Relaxed surfaces of ZnAl (R-3m)

Miller indices refer to the conventional cell with roughly a = 2.8 Å, c = 26.8 Å. A slab's termination, or an adsorbate's site, needn't be the most stable one. Unless it was free, the lattice is the bulk crystal's, which may come from another functional.

A (0001) slab (2 Al and 2 Zn atoms), relaxed in r2SCAN:
4
Lattice="2.8059 0 0 -1.403 2.43 0 0 0 20.7129" pbc="T T F"
Zn 0 0 6.988
Al 0 1.62 9.222
Al 1.403 0.81 11.491
Zn 0 0 13.725

A (0001) slab with Cl added as an adsorbate (8 Al, 1 Cl and 8 Zn atoms), relaxed in r2SCAN with the first 8 atoms held:
17
Lattice="5.6118 0 0 -2.8059 4.86 0 0 0 20.7129" pbc="T T F"
Zn 0 0 5.738
Zn 2.806 0 5.738
Zn -1.403 2.43 5.738
Zn 1.403 2.43 5.738
Al 0 1.62 7.972
Al 2.806 1.62 7.972
Al -1.403 4.05 7.972
Al 1.403 4.05 7.972
Al 2.806 3.24 10.206
Al 1.399 0.812 10.315
Al 4.213 0.812 10.315
Al 0 3.235 10.315
Zn 2.806 0 12.46
Zn 1.508 2.491 12.612
Zn 4.104 2.491 12.612
Zn 2.806 4.739 12.612
Cl 0 1.62 14.413

A (0001) slab with Cl added as an adsorbate (8 Al, 1 Cl and 8 Zn atoms), relaxed in r2SCAN with the first 8 atoms held:
17
Lattice="5.6118 0 0 -2.8059 4.86 0 0 0 20.7129" pbc="T T F"
Zn 0 0 5.738
Zn 2.806 0 5.738
Zn -1.403 2.43 5.738
Zn 1.403 2.43 5.738
Al 0 1.62 7.972
Al 2.806 1.62 7.972
Al -1.403 4.05 7.972
Al 1.403 4.05 7.972
Al 1.403 0.812 10.257
Al 4.209 0.808 10.261
Al 2.804 3.24 10.26
Al -0.003 3.24 10.367
Zn 0.006 0.001 12.426
Zn 2.804 0.117 12.619
Zn 1.504 2.37 12.625
Zn 4.108 2.373 12.612
Cl 0.026 3.243 14.445

A (0001) slab with Cl added as an adsorbate (8 Al, 1 Cl and 8 Zn atoms), relaxed in r2SCAN with the first 8 atoms held:
17
Lattice="5.6118 0 0 -2.8059 4.86 0 0 0 20.7129" pbc="T T F"
Zn 0 0 5.738
Zn 2.806 0 5.738
Zn -1.403 2.43 5.738
Zn 1.403 2.43 5.738
Al 0 1.62 7.972
Al 2.806 1.62 7.972
Al -1.403 4.05 7.972
Al 1.403 4.05 7.972
Al 0 3.24 10.245
Al 1.4 0.808 10.293
Al 4.212 0.808 10.293
Al 2.806 3.244 10.293
Zn 2.806 0.001 12.508
Zn 1.404 2.43 12.508
Zn 4.208 2.43 12.508
Zn 0 0 12.642
Cl 0 0 14.848
